Relaxed point defects in TiGeSi (C2/c)

Each is one defect in a periodic cell, named by the atoms that it adds and removes. Nearby atoms may have rearranged, and its site needn't be the most stable one. Unless it was free, the lattice is the bulk crystal's, which may come from another functional.

One interstitial O atom (Ge16OSi16Ti16), relaxed in LDA with the lattice free:
49
Lattice="2.4171 8.3265 4.2564 2.4376 -8.3563 4.3027 9.7095 -0.012 -0.0332" pbc="T T T"
Si 6.727 -0.438 0.997
Ti 4.217 1.053 1.002
Ge 4.276 -1.691 1.105
Ge 9.12 -1.737 1.065
Si 1.846 -0.321 1.1
Ti 9.106 1.01 1.056
Si 5.678 0.522 2.923
Ti 5.452 -5.258 3.215
Ti 10.315 -5.236 3.208
Si 3.035 -3.885 3.228
Si 7.891 -3.89 3.207
Ge 5.484 -2.562 3.227
Ge 10.309 -2.502 3.195
Ti 7.9 -1.072 3.194
Si 10.319 0.281 3.198
Ge 3.014 1.72 3.192
Ge 7.94 1.713 3.204
Ti 10.318 3.11 3.181
Ti 5.457 3.151 3.186
Si 3.034 4.453 3.211
Si 7.873 4.457 3.19
Ge 10.306 5.831 3.188
Ge 5.47 5.871 3.209
Ti 3.083 -1.007 3.265
O 4.851 -0.028 4.281
Ge 9.105 -5.898 5.342
Si 11.538 -4.524 5.34
Ti 9.093 -3.178 5.349
Ge 11.471 -1.781 5.326
Si 9.093 -0.349 5.332
Ti 6.619 0.952 5.298
Ti 11.511 1.005 5.335
Ge 9.102 2.435 5.334
Ge 4.218 2.506 5.336
Si 6.667 3.829 5.335
Si 11.52 3.822 5.323
Ti 4.25 5.203 5.348
Ti 9.097 5.168 5.321
Ge 4.232 -5.926 5.354
Si 6.668 -4.508 5.352
Ti 4.246 -3.206 5.377
Ge 6.688 -1.776 5.371
Si 4.025 -0.578 5.64
Ti 10.305 -1.077 7.474
Si 7.856 0.266 7.463
Si 12.685 0.37 7.533
Ge 5.426 1.635 7.458
Ge 10.292 1.669 7.464
Ti 5.486 -1.109 7.561
